Relaxed structures from a DFT study of the reaction O-H* + O-GaEt2* → (O)2GaEt* + C2H6 (later ligand exchange; following O-H* + GaEt3 → O-GaEt2* + C2H6; the grafted Ga is bonded to one O and one OH of the surface) on amorphous SiO2 with 4.1 OH per nm²

They can include metastable forms and reference structures, such as a clean host or a free molecule. Learned potentials proposed many of the starting structures, and made any amorphous part.

A slab (C4GaH21O60Si29), relaxed in r2SCAN+rVV10 with the first 34 atoms held:
115
Lattice="12.0481 0 0 -0.1842 12.0409 0 0 0 27.5" pbc="T T F"
H 6.495 8.504 6
H 1.397 2.37 6.221
H 5.891 4.253 6.189
H 11.44 11.547 6.235
O 0.269 11.591 6.618
O 0.771 2.226 6.933
O 8.161 3.645 7.092
H 10.633 4.226 7.212
Si 6.606 3.958 7.436
Si 6.571 8.685 7.449
Si 0.771 0.764 7.654
O 7.192 10.182 7.743
H 2.94 4.14 7.884
Si 9.444 3.98 8.027
O 5.941 2.668 8.148
O 7.549 7.546 8.092
O 5.076 8.57 8.086
O 2.237 0.405 8.21
O 6.488 5.182 8.481
O 9.145 0.083 8.704
O 11.695 0.874 8.784
O 9.067 5.368 8.81
O 3.884 10.753 8.875
O 9.703 2.679 8.951
Si 7.654 6.183 8.968
Si 7.948 10.878 9
Si 3.326 0.06 9.347
Si 10.2 1.178 9.301
Si 4.285 9.267 9.312
O 8.806 9.659 9.647
O 2.968 8.441 9.835
O 6.863 11.426 10.101
O 5.329 9.28 10.562
O 2.308 11.819 10.685
Si 3.017 4.291 9.329
O 3.01 5.888 9.456
O 4.471 1.165 9.66
Si 5.369 2.514 9.673
O 4.387 3.748 9.988
O 1.81 3.585 10.154
O 7.322 6.41 10.54
Si 2.852 7.018 10.566
O 6.526 2.625 10.819
O 10.352 1.09 10.901
Si 9.198 9.477 11.216
O 1.406 6.786 11.27
O 11.728 3.27 11.548
O 10.686 9.987 11.51
O 4.134 7.025 11.573
Si 1.295 3.301 11.665
O 9 7.961 11.708
Si 7.106 11.492 11.705
O 9.043 3.18 11.771
Si 10.448 2.358 11.913
Si 4.955 8.401 11.908
O 7.965 0.862 12.033
Si 7.609 2.434 12.021
Si 7.652 7.093 11.96
Si 2.01 0.274 12.144
O 8.18 10.364 12.103
O 1.943 1.908 12.222
O 0.339 11.766 12.377
O 6.403 8.004 12.482
O 1.684 4.567 12.639
Si 1.177 6.118 12.732
O 5.857 11.324 12.718
O 3.958 9.25 12.848
Si 11.43 10.56 12.823
O 7.937 6.094 13.198
O 11.708 6.14 13.33
O 2.762 11.614 13.273
O 10.72 1.824 13.405
O 0.221 9.295 13.384
O 7.158 2.762 13.536
O 1.967 7.158 13.711
O 10.379 11.214 13.895
Si 3.368 10.268 13.96
H 5.502 4.793 14.366
Si 1.176 8.432 14.377
Si 5.938 11.312 14.371
Si 10.3 0.693 14.473
H 8.028 10.544 14.576
H 3.151 3.978 14.746
Si 8.216 6.602 14.727
O 8.736 0.885 14.797
Si 11.188 6.589 14.822
O 9.718 7.228 14.753
O 6.203 0.766 14.923
Si 7.407 1.861 14.907
O 2.286 9.481 14.889
O 7.137 10.319 14.867
O 4.574 10.677 14.934
H 7.061 8.537 15.103
H 4.292 2.727 15.215
O 7.122 7.591 15.329
C 5.094 4.758 15.381
O 0.167 7.709 15.431
C 3.951 3.738 15.452
H 4.725 5.763 15.605
O 8.198 5.309 15.735
O 11.246 0.964 15.76
H 11.726 4.612 15.809
O 11.033 5.276 15.777
H 9.049 4.876 15.909
O 7.445 2.741 16.204
H 3.508 3.699 16.451
H 11.044 0.518 16.584
Ga 6.554 4.327 16.627
H 7.203 6.888 18.267
C 6.812 4.756 18.517
H 5.521 6.514 18.58
H 7.836 4.478 18.787
C 6.544 6.228 18.835
H 6.159 4.11 19.113
H 6.69 6.453 19.895

A slab (C4GaH21O60Si29), relaxed in r2SCAN+rVV10 with the first 34 atoms held:
115
Lattice="12.0481 0 0 -0.1842 12.0409 0 0 0 27.5" pbc="T T F"
H 6.495 8.504 6
H 1.397 2.37 6.221
H 5.891 4.253 6.189
H 11.44 11.547 6.235
O 0.269 11.591 6.618
O 0.771 2.226 6.933
O 8.161 3.645 7.092
H 10.633 4.226 7.212
Si 6.606 3.958 7.436
Si 6.571 8.685 7.449
Si 0.771 0.764 7.654
O 7.192 10.182 7.743
H 2.94 4.14 7.884
Si 9.444 3.98 8.027
O 5.941 2.668 8.148
O 7.549 7.546 8.092
O 5.076 8.57 8.086
O 2.237 0.405 8.21
O 6.488 5.182 8.481
O 9.145 0.083 8.704
O 11.695 0.874 8.784
O 9.067 5.368 8.81
O 3.884 10.753 8.875
O 9.703 2.679 8.951
Si 7.654 6.183 8.968
Si 7.948 10.878 9
Si 3.326 0.06 9.347
Si 10.2 1.178 9.301
Si 4.285 9.267 9.312
O 8.806 9.659 9.647
O 2.968 8.441 9.835
O 6.863 11.426 10.101
O 5.329 9.28 10.562
O 2.308 11.819 10.685
Si 3.019 4.292 9.329
O 3.018 5.889 9.452
O 4.471 1.165 9.661
Si 5.37 2.514 9.674
O 4.387 3.748 9.988
O 1.811 3.592 10.157
O 7.321 6.412 10.54
Si 2.854 7.016 10.564
O 6.525 2.626 10.822
O 10.351 1.088 10.901
Si 9.195 9.478 11.217
O 1.406 6.78 11.261
O 11.729 3.268 11.546
O 10.683 9.99 11.512
O 4.134 7.025 11.572
Si 1.296 3.302 11.667
O 8.998 7.962 11.709
Si 7.104 11.494 11.705
O 9.044 3.182 11.763
Si 10.447 2.359 11.91
Si 4.954 8.402 11.908
O 7.963 0.863 12.033
Si 7.611 2.437 12.022
Si 7.65 7.093 11.96
Si 2.008 0.275 12.143
O 8.177 10.365 12.104
O 1.945 1.909 12.221
O 0.335 11.771 12.374
O 6.402 8.004 12.484
O 1.677 4.567 12.646
Si 1.172 6.118 12.725
O 5.853 11.323 12.715
O 3.958 9.251 12.848
Si 11.427 10.566 12.824
O 7.933 6.09 13.194
O 11.701 6.149 13.316
O 2.756 11.612 13.273
O 10.713 1.829 13.405
O 0.22 9.302 13.385
O 7.174 2.77 13.539
O 1.961 7.16 13.703
O 10.379 11.219 13.898
Si 3.365 10.268 13.96
H 5.507 4.977 14.074
Si 1.173 8.433 14.373
Si 5.933 11.317 14.369
Si 10.291 0.699 14.475
H 3.793 5.056 14.453
H 4.665 3.533 14.603
H 8.02 10.541 14.576
Si 8.212 6.586 14.727
O 9.709 7.225 14.749
O 8.727 0.883 14.796
C 4.743 4.611 14.763
Si 11.183 6.592 14.808
O 6.193 0.774 14.914
Si 7.4 1.865 14.909
O 2.284 9.479 14.889
O 7.128 10.319 14.868
O 4.569 10.68 14.933
H 7.056 8.516 15.107
O 7.117 7.571 15.336
O 0.16 7.708 15.424
O 8.221 5.279 15.719
O 11.233 0.978 15.763
H 11.715 4.599 15.782
O 11.031 5.272 15.757
H 9.099 4.889 15.873
O 7.441 2.721 16.217
C 5.068 4.948 16.218
H 5.069 6.033 16.365
H 11.026 0.545 16.592
Ga 6.776 4.304 16.932
H 4.286 4.559 16.879
H 9.683 4.752 18.144
H 9.196 3.075 18.375
C 7.587 4.506 18.705
C 9.058 4.091 18.752
H 7.466 5.54 19.041
H 7.004 3.896 19.403
H 9.463 4.126 19.767

A slab (C4GaH21O60Si29), relaxed in r2SCAN+rVV10 with the first 34 atoms held:
115
Lattice="12.0481 0 0 -0.1842 12.0409 0 0 0 27.5" pbc="T T F"
H 6.495 8.504 6
H 1.397 2.37 6.221
H 5.891 4.253 6.189
H 11.44 11.547 6.235
O 0.269 11.591 6.618
O 0.771 2.226 6.933
O 8.161 3.645 7.092
H 10.633 4.226 7.212
Si 6.606 3.958 7.436
Si 6.571 8.685 7.449
Si 0.771 0.764 7.654
O 7.192 10.182 7.743
H 2.94 4.14 7.884
Si 9.444 3.98 8.027
O 5.941 2.668 8.148
O 7.549 7.546 8.092
O 5.076 8.57 8.086
O 2.237 0.405 8.21
O 6.488 5.182 8.481
O 9.145 0.083 8.704
O 11.695 0.874 8.784
O 9.067 5.368 8.81
O 3.884 10.753 8.875
O 9.703 2.679 8.951
Si 7.654 6.183 8.968
Si 7.948 10.878 9
Si 3.326 0.06 9.347
Si 10.2 1.178 9.301
Si 4.285 9.267 9.312
O 8.806 9.659 9.647
O 2.968 8.441 9.835
O 6.863 11.426 10.101
O 5.329 9.28 10.562
O 2.308 11.819 10.685
Si 3.019 4.292 9.329
O 3.014 5.889 9.453
O 4.471 1.166 9.662
Si 5.371 2.515 9.674
O 4.389 3.749 9.989
O 1.813 3.588 10.158
O 7.324 6.411 10.539
Si 2.853 7.017 10.565
O 6.524 2.628 10.825
O 10.351 1.086 10.901
Si 9.198 9.479 11.215
O 1.406 6.778 11.266
O 11.729 3.264 11.544
O 10.688 9.987 11.504
O 4.134 7.026 11.572
Si 1.295 3.298 11.667
O 9.005 7.964 11.706
Si 7.106 11.494 11.706
O 9.047 3.179 11.775
Si 10.45 2.353 11.913
Si 4.957 8.4 11.908
O 7.97 0.862 12.024
Si 7.613 2.433 12.023
Si 7.656 7.096 11.957
Si 2.011 0.271 12.144
O 8.179 10.364 12.104
O 1.945 1.906 12.224
O 0.339 11.764 12.372
O 6.407 8.005 12.48
O 1.672 4.561 12.648
Si 1.166 6.114 12.729
O 5.858 11.34 12.726
Si 11.439 10.552 12.817
O 3.968 9.248 12.855
O 7.948 6.099 13.192
O 11.695 6.143 13.321
O 2.758 11.607 13.273
O 10.724 1.815 13.403
O 0.229 9.287 13.375
O 7.172 2.75 13.545
H 5.629 4.786 13.699
O 1.961 7.149 13.708
H 3.914 5.111 13.892
O 10.395 11.199 13.897
Si 3.365 10.263 13.963
C 4.881 5.165 14.397
Si 1.172 8.421 14.376
Si 5.933 11.322 14.379
Si 10.309 0.677 14.468
H 5.094 6.22 14.575
H 8.02 10.553 14.581
Si 8.195 6.595 14.73
O 8.74 0.843 14.773
Si 11.183 6.565 14.825
O 9.705 7.19 14.789
O 6.208 0.772 14.948
Si 7.434 1.843 14.91
O 2.285 9.468 14.889
O 7.129 10.322 14.87
O 4.567 10.686 14.938
H 7.076 8.558 15.102
O 7.121 7.61 15.327
O 0.156 7.698 15.426
H 4.565 3.33 15.499
C 4.868 4.365 15.701
O 8.09 5.29 15.719
O 11.24 0.961 15.763
H 11.737 4.57 15.761
H 8.888 4.752 15.824
O 11.049 5.239 15.761
O 7.547 2.722 16.207
H 4.111 4.771 16.379
H 11.011 0.551 16.598
Ga 6.54 4.215 16.725
H 7.14 6.87 18.238
C 6.963 4.718 18.566
H 8.029 4.537 18.729
H 5.536 6.362 18.732
C 6.601 6.172 18.883
H 6.433 4.037 19.239
H 6.833 6.435 19.918

A slab (C4GaH21O60Si29), relaxed in r2SCAN+rVV10 with the first 34 atoms held:
115
Lattice="12.0481 0 0 -0.1842 12.0409 0 0 0 27.5" pbc="T T F"
H 6.495 8.504 6
H 1.397 2.37 6.221
H 5.891 4.253 6.189
H 11.44 11.547 6.236
O 0.269 11.59 6.618
O 0.771 2.226 6.933
O 8.161 3.645 7.092
H 10.634 4.226 7.212
Si 6.606 3.958 7.436
Si 6.571 8.685 7.449
Si 0.771 0.764 7.654
O 7.192 10.182 7.744
H 2.94 4.14 7.884
Si 9.444 3.98 8.027
O 5.941 2.668 8.148
O 7.549 7.546 8.092
O 5.076 8.57 8.086
O 2.237 0.405 8.21
O 6.488 5.182 8.481
O 9.145 0.083 8.704
O 11.695 0.874 8.784
O 9.067 5.368 8.81
O 3.884 10.753 8.875
O 9.703 2.679 8.951
Si 7.654 6.183 8.968
Si 7.948 10.878 9
Si 3.326 0.06 9.346
Si 10.2 1.178 9.301
Si 4.285 9.267 9.312
O 8.806 9.659 9.647
O 2.968 8.441 9.835
O 6.863 11.426 10.101
O 5.329 9.28 10.562
O 2.308 11.819 10.685
Si 3.016 4.291 9.329
O 3.008 5.888 9.456
O 4.471 1.165 9.661
Si 5.369 2.515 9.674
O 4.386 3.748 9.988
O 1.809 3.585 10.154
O 7.322 6.412 10.539
Si 2.853 7.017 10.567
O 6.525 2.627 10.821
O 10.351 1.091 10.902
Si 9.199 9.478 11.215
O 1.408 6.783 11.272
O 11.728 3.271 11.55
O 10.687 9.987 11.51
O 4.136 7.024 11.571
Si 1.296 3.3 11.666
O 9 7.962 11.707
Si 7.106 11.492 11.705
O 9.042 3.18 11.773
Si 10.447 2.359 11.913
Si 4.955 8.401 11.908
O 7.962 0.863 12.034
Si 7.607 2.436 12.024
Si 7.652 7.094 11.958
Si 2.011 0.273 12.144
O 8.182 10.366 12.102
O 1.943 1.907 12.221
O 0.34 11.764 12.378
O 6.404 8.005 12.483
O 1.689 4.564 12.64
Si 1.181 6.114 12.735
O 5.857 11.318 12.717
O 3.957 9.249 12.846
Si 11.432 10.559 12.825
O 7.939 6.091 13.192
O 11.714 6.133 13.336
O 2.764 11.614 13.272
O 10.72 1.824 13.405
O 0.222 9.292 13.385
O 7.156 2.763 13.54
O 1.971 7.156 13.712
O 10.382 11.212 13.898
Si 3.369 10.267 13.959
H 5.51 4.863 14.448
Si 1.179 8.431 14.377
Si 5.941 11.305 14.37
Si 10.301 0.693 14.474
H 8.03 10.539 14.584
Si 8.223 6.59 14.722
O 9.721 7.223 14.749
O 8.737 0.884 14.795
H 3.173 4.003 14.802
Si 11.193 6.587 14.825
O 6.206 0.759 14.92
Si 7.407 1.858 14.909
O 2.287 9.48 14.889
O 7.137 10.309 14.865
O 4.576 10.672 14.933
H 7.063 8.518 15.105
H 4.335 2.747 15.199
O 7.128 7.573 15.334
O 0.17 7.709 15.433
C 3.981 3.739 15.49
C 5.107 4.778 15.463
O 8.219 5.284 15.713
H 4.723 5.767 15.728
O 11.248 0.971 15.759
H 11.732 4.622 15.848
O 11.034 5.28 15.789
H 9.083 4.888 15.912
O 7.439 2.73 16.211
H 3.545 3.641 16.488
H 11.083 0.49 16.571
Ga 6.596 4.334 16.667
H 9.158 4.949 18.376
C 6.998 4.689 18.548
H 8.66 3.289 18.684
H 6.792 5.742 18.761
C 8.438 4.332 18.92
H 6.297 4.114 19.161
H 8.635 4.481 19.985

A slab (C2GaH15O60Si29), relaxed in r2SCAN+rVV10 with the first 34 atoms held:
107
Lattice="12.0481 0 0 -0.1842 12.0409 0 0 0 27.5" pbc="T T F"
H 6.495 8.504 6
H 1.397 2.37 6.221
H 5.891 4.253 6.189
H 11.44 11.547 6.236
O 0.269 11.59 6.618
O 0.771 2.226 6.933
O 8.161 3.645 7.092
H 10.634 4.226 7.212
Si 6.606 3.958 7.436
Si 6.571 8.685 7.449
Si 0.771 0.764 7.654
O 7.192 10.182 7.744
H 2.94 4.14 7.884
Si 9.444 3.98 8.027
O 5.941 2.668 8.148
O 7.549 7.546 8.092
O 5.076 8.57 8.086
O 2.237 0.405 8.21
O 6.488 5.182 8.481
O 9.145 0.083 8.704
O 11.695 0.874 8.784
O 9.067 5.368 8.81
O 3.884 10.753 8.875
O 9.703 2.679 8.951
Si 7.654 6.183 8.968
Si 7.948 10.878 9
Si 3.326 0.06 9.346
Si 10.2 1.178 9.301
Si 4.285 9.267 9.312
O 8.806 9.659 9.647
O 2.968 8.441 9.835
O 6.863 11.426 10.101
O 5.329 9.28 10.562
O 2.308 11.819 10.685
Si 3.004 4.289 9.332
O 2.985 5.885 9.462
O 4.472 1.166 9.662
Si 5.364 2.519 9.673
O 4.381 3.752 9.987
O 1.805 3.566 10.156
O 7.317 6.417 10.535
Si 2.845 7.018 10.574
O 6.512 2.632 10.837
O 10.328 1.081 10.903
Si 9.216 9.474 11.209
O 1.41 6.789 11.296
O 10.711 9.969 11.494
O 11.727 3.246 11.559
O 4.144 7.015 11.562
Si 1.296 3.291 11.673
O 9.001 7.963 11.697
Si 7.108 11.475 11.702
O 9.035 3.166 11.786
Si 10.444 2.342 11.924
Si 4.954 8.396 11.902
Si 7.599 2.436 12.032
Si 7.653 7.098 11.956
O 7.919 0.858 12.081
O 8.214 10.38 12.097
Si 2.019 0.265 12.151
O 1.952 1.9 12.231
O 0.348 11.754 12.384
O 6.405 8.013 12.479
O 1.693 4.558 12.636
O 5.857 11.251 12.701
Si 1.178 6.107 12.758
O 3.941 9.233 12.836
Si 11.455 10.528 12.815
O 7.935 6.09 13.178
O 2.778 11.607 13.276
O 10.701 1.79 13.408
O 11.72 6.141 13.356
O 0.26 9.27 13.361
O 7.163 2.764 13.573
O 1.992 7.135 13.734
O 10.391 11.169 13.882
Si 3.366 10.247 13.958
H 4.222 3.478 14.251
Si 5.956 11.231 14.348
Si 1.187 8.411 14.388
Si 10.344 0.635 14.48
H 8.059 10.46 14.52
Si 8.258 6.583 14.721
O 9.731 7.267 14.707
O 7.172 10.269 14.847
O 6.233 0.693 14.885
O 8.788 0.878 14.853
Si 7.429 1.773 14.895
Si 11.187 6.585 14.857
O 2.291 9.471 14.896
O 4.592 10.622 14.927
H 4.882 5.792 15.057
H 7.096 8.517 15.105
H 2.939 4.153 15.246
C 3.976 3.808 15.261
O 7.134 7.567 15.31
O 0.175 7.714 15.442
O 8.287 5.263 15.643
C 4.902 4.932 15.729
O 11.313 0.728 15.766
Ga 6.743 4.364 15.85
O 11.133 5.3 15.833
H 4.028 2.935 15.914
H 10.229 5 16.02
O 7.339 2.699 16.182
H 11.35 1.549 16.26
H 4.614 5.307 16.715

A slab (C2GaH15O60Si29), relaxed in r2SCAN+rVV10 with the first 34 atoms held:
107
Lattice="12.0481 0 0 -0.1842 12.0409 0 0 0 27.5" pbc="T T F"
H 6.495 8.504 6
H 1.397 2.37 6.221
H 5.891 4.253 6.189
H 11.44 11.547 6.236
O 0.269 11.59 6.618
O 0.771 2.226 6.933
O 8.161 3.645 7.092
H 10.634 4.226 7.212
Si 6.606 3.958 7.436
Si 6.571 8.685 7.449
Si 0.771 0.764 7.654
O 7.192 10.182 7.744
H 2.94 4.14 7.884
Si 9.444 3.98 8.027
O 5.941 2.668 8.148
O 7.549 7.546 8.092
O 5.076 8.57 8.086
O 2.237 0.405 8.21
O 6.488 5.182 8.481
O 9.145 0.083 8.704
O 11.695 0.874 8.784
O 9.067 5.368 8.81
O 3.884 10.753 8.875
O 9.703 2.679 8.951
Si 7.654 6.183 8.968
Si 7.948 10.878 9
Si 3.326 0.06 9.346
Si 10.2 1.178 9.301
Si 4.285 9.267 9.312
O 8.806 9.659 9.647
O 2.968 8.441 9.835
O 6.863 11.426 10.101
O 5.329 9.28 10.562
O 2.308 11.819 10.685
Si 3.011 4.291 9.33
O 3.003 5.888 9.455
O 4.472 1.165 9.661
Si 5.366 2.517 9.674
O 4.384 3.75 9.988
O 1.808 3.579 10.156
O 7.316 6.418 10.534
Si 2.847 7.016 10.569
O 6.516 2.626 10.835
O 10.333 1.086 10.903
Si 9.21 9.473 11.211
O 1.407 6.777 11.277
O 10.702 9.978 11.496
O 11.728 3.257 11.554
O 4.139 7.019 11.566
Si 1.297 3.298 11.672
O 9 7.962 11.701
Si 7.107 11.479 11.703
O 9.035 3.171 11.781
Si 10.445 2.352 11.919
Si 4.955 8.397 11.904
Si 7.601 2.436 12.033
Si 7.653 7.093 11.957
Si 2.014 0.27 12.147
O 7.93 0.858 12.076
O 8.203 10.373 12.098
O 1.95 1.904 12.226
O 0.341 11.765 12.38
O 6.403 8.005 12.483
O 1.695 4.561 12.641
Si 1.175 6.111 12.746
O 5.856 11.267 12.705
O 3.949 9.238 12.841
Si 11.442 10.545 12.815
O 7.936 6.076 13.172
O 11.716 6.143 13.345
O 2.771 11.609 13.274
O 10.706 1.807 13.406
O 0.243 9.29 13.369
O 7.16 2.767 13.567
O 1.98 7.157 13.708
O 10.376 11.189 13.879
Si 3.366 10.254 13.958
Si 1.179 8.424 14.378
Si 5.955 11.243 14.352
Si 10.338 0.657 14.479
H 8.048 10.447 14.525
Si 8.26 6.543 14.717
O 9.728 7.243 14.708
H 4.085 4.524 14.847
H 4.783 6.145 14.75
Si 11.193 6.58 14.849
O 7.158 10.263 14.849
O 6.239 0.703 14.893
O 8.788 0.915 14.859
Si 7.421 1.802 14.893
O 2.29 9.473 14.893
O 4.586 10.64 14.93
H 7.083 8.465 15.109
O 7.136 7.519 15.328
C 4.287 5.435 15.414
O 0.176 7.714 15.435
O 8.318 5.221 15.635
H 3.323 5.867 15.689
O 11.315 0.742 15.761
O 11.159 5.296 15.83
H 10.258 4.975 15.992
H 11.384 1.575 16.232
O 7.328 2.686 16.212
Ga 6.829 4.401 16.224
C 5.118 5.167 16.676
H 5.31 6.096 17.213
H 4.606 4.477 17.349

A slab (C2GaH15O60Si29), relaxed in r2SCAN+rVV10 with the first 34 atoms held:
107
Lattice="12.0481 0 0 -0.1842 12.0409 0 0 0 27.5" pbc="T T F"
H 6.495 8.504 6
H 1.397 2.37 6.221
H 5.891 4.253 6.189
H 11.44 11.547 6.236
O 0.269 11.59 6.618
O 0.771 2.226 6.933
O 8.161 3.645 7.092
H 10.634 4.226 7.212
Si 6.606 3.958 7.436
Si 6.571 8.685 7.449
Si 0.771 0.764 7.654
O 7.192 10.182 7.744
H 2.94 4.14 7.884
Si 9.444 3.98 8.027
O 5.941 2.668 8.148
O 7.549 7.546 8.092
O 5.076 8.57 8.086
O 2.237 0.405 8.21
O 6.488 5.182 8.481
O 9.145 0.083 8.704
O 11.695 0.874 8.784
O 9.067 5.368 8.81
O 3.884 10.753 8.875
O 9.703 2.679 8.951
Si 7.654 6.183 8.968
Si 7.948 10.878 9
Si 3.326 0.06 9.346
Si 10.2 1.178 9.301
Si 4.285 9.267 9.312
O 8.806 9.659 9.647
O 2.968 8.441 9.835
O 6.863 11.426 10.101
O 5.329 9.28 10.562
O 2.308 11.819 10.685
Si 3.029 4.289 9.322
O 3.043 5.886 9.439
O 4.47 1.162 9.658
Si 5.363 2.509 9.659
O 4.393 3.744 9.996
O 1.821 3.563 10.123
O 7.337 6.405 10.543
Si 2.858 7.011 10.55
O 6.545 2.605 10.772
O 10.354 1.107 10.905
O 1.4 6.76 11.214
Si 9.174 9.487 11.224
O 11.755 3.282 11.53
O 10.635 10.059 11.539
Si 1.326 3.295 11.644
O 4.13 7.02 11.571
O 9.046 3.196 11.731
O 9.024 7.962 11.676
Si 7.084 11.501 11.708
Si 10.462 2.394 11.892
Si 4.979 8.381 11.911
Si 7.622 2.442 11.965
Si 7.705 7.066 11.972
Si 1.991 0.263 12.141
O 7.965 0.866 12.06
O 8.12 10.341 12.108
O 1.959 1.9 12.212
O 0.303 11.805 12.39
O 6.414 7.936 12.498
O 1.763 4.563 12.589
Si 1.176 6.091 12.678
O 5.817 11.38 12.711
O 4.01 9.228 12.886
Si 11.367 10.626 12.86
O 8.072 6.043 13.163
O 11.714 6.037 13.263
O 2.723 11.567 13.258
O 10.698 1.913 13.408
O 0.131 9.362 13.45
O 7.102 2.826 13.452
O 1.909 7.186 13.645
O 10.312 11.324 13.911
Si 3.339 10.233 13.966
H 4.05 2.709 14.176
H 4.18 5.218 14.424
Si 1.081 8.412 14.363
Si 5.883 11.377 14.365
Si 10.277 0.805 14.493
H 7.996 10.677 14.601
Si 8.403 6.542 14.71
Si 7.348 1.956 14.848
O 8.502 8.155 14.754
H 7.709 8.703 14.844
O 6.169 0.846 14.901
O 8.725 1.076 14.874
Si 11.455 6.186 14.892
O 2.244 9.431 14.87
O 7.106 10.447 14.892
O 4.524 10.733 14.936
H 2.596 3.312 14.965
C 3.677 3.198 15.077
O 9.884 6.03 15.131
C 4.329 4.563 15.288
O 0.068 7.621 15.364
Ga 6.238 4.51 15.598
H 11.896 4.16 15.741
O 0.223 5.044 15.703
O 7.294 5.94 15.687
O 11.249 1.074 15.76
H 3.861 2.522 15.913
O 7.22 3.035 16.01
H 3.888 5.088 16.141
H 11.155 0.54 16.549

A slab (C2GaH15O60Si29), relaxed in r2SCAN+rVV10 with the first 34 atoms held:
107
Lattice="12.0481 0 0 -0.1842 12.0409 0 0 0 27.5" pbc="T T F"
H 6.495 8.504 6
H 1.397 2.37 6.221
H 5.891 4.253 6.189
H 11.44 11.547 6.236
O 0.269 11.59 6.618
O 0.771 2.226 6.933
O 8.161 3.645 7.092
H 10.634 4.226 7.212
Si 6.606 3.958 7.436
Si 6.571 8.685 7.449
Si 0.771 0.764 7.654
O 7.192 10.182 7.744
H 2.94 4.14 7.884
Si 9.444 3.98 8.027
O 5.941 2.668 8.148
O 7.549 7.546 8.092
O 5.076 8.57 8.086
O 2.237 0.405 8.21
O 6.488 5.182 8.481
O 9.145 0.083 8.704
O 11.695 0.874 8.784
O 9.067 5.368 8.81
O 3.884 10.753 8.875
O 9.703 2.679 8.951
Si 7.654 6.183 8.968
Si 7.948 10.878 9
Si 3.326 0.06 9.346
Si 10.2 1.178 9.301
Si 4.285 9.267 9.312
O 8.806 9.659 9.647
O 2.968 8.441 9.835
O 6.863 11.426 10.101
O 5.329 9.28 10.562
O 2.308 11.819 10.685
Si 3.011 4.292 9.33
O 3.004 5.888 9.457
O 4.472 1.165 9.661
Si 5.366 2.516 9.674
O 4.385 3.749 9.987
O 1.807 3.582 10.156
O 7.313 6.42 10.532
Si 2.85 7.018 10.571
O 6.516 2.622 10.834
O 10.333 1.087 10.903
Si 9.207 9.472 11.211
O 1.411 6.784 11.283
O 11.725 3.262 11.546
O 10.697 9.981 11.499
O 4.141 7.021 11.567
Si 1.294 3.302 11.67
O 9 7.96 11.703
Si 7.107 11.479 11.703
O 9.032 3.172 11.778
Si 10.444 2.356 11.914
Si 4.957 8.398 11.906
Si 7.6 2.435 12.034
Si 7.653 7.089 11.956
Si 2.01 0.273 12.145
O 7.933 0.857 12.077
O 8.198 10.37 12.099
O 1.945 1.907 12.223
O 0.335 11.772 12.377
O 6.406 8.004 12.487
O 1.686 4.564 12.642
Si 1.173 6.115 12.749
O 5.857 11.267 12.706
O 3.952 9.241 12.844
Si 11.436 10.554 12.816
O 7.937 6.059 13.159
O 11.71 6.155 13.339
O 2.765 11.611 13.271
O 10.708 1.816 13.404
O 0.241 9.299 13.368
O 7.159 2.769 13.564
O 1.975 7.157 13.72
O 10.367 11.2 13.879
Si 3.363 10.258 13.956
Si 1.174 8.43 14.379
Si 5.955 11.241 14.354
Si 10.334 0.67 14.477
H 8.035 10.407 14.519
Si 8.258 6.494 14.708
O 9.711 7.226 14.708
Si 11.189 6.589 14.845
O 6.247 0.699 14.894
O 8.791 0.947 14.873
Si 7.41 1.818 14.893
O 2.287 9.479 14.892
O 7.144 10.242 14.851
O 4.58 10.649 14.931
H 7.041 8.381 15.112
O 7.119 7.441 15.346
O 0.159 7.731 15.432
O 8.358 5.165 15.613
O 11.322 0.752 15.754
O 11.176 5.305 15.829
H 10.28 4.954 15.951
H 11.452 1.604 16.174
O 7.282 2.67 16.232
Ga 7.051 4.397 16.575
H 4.956 5.513 17.231
C 5.824 5.208 17.821
H 6.739 7.179 17.882
H 5.487 4.419 18.496
C 6.415 6.402 18.573
H 7.27 6.115 19.186
H 5.665 6.835 19.238
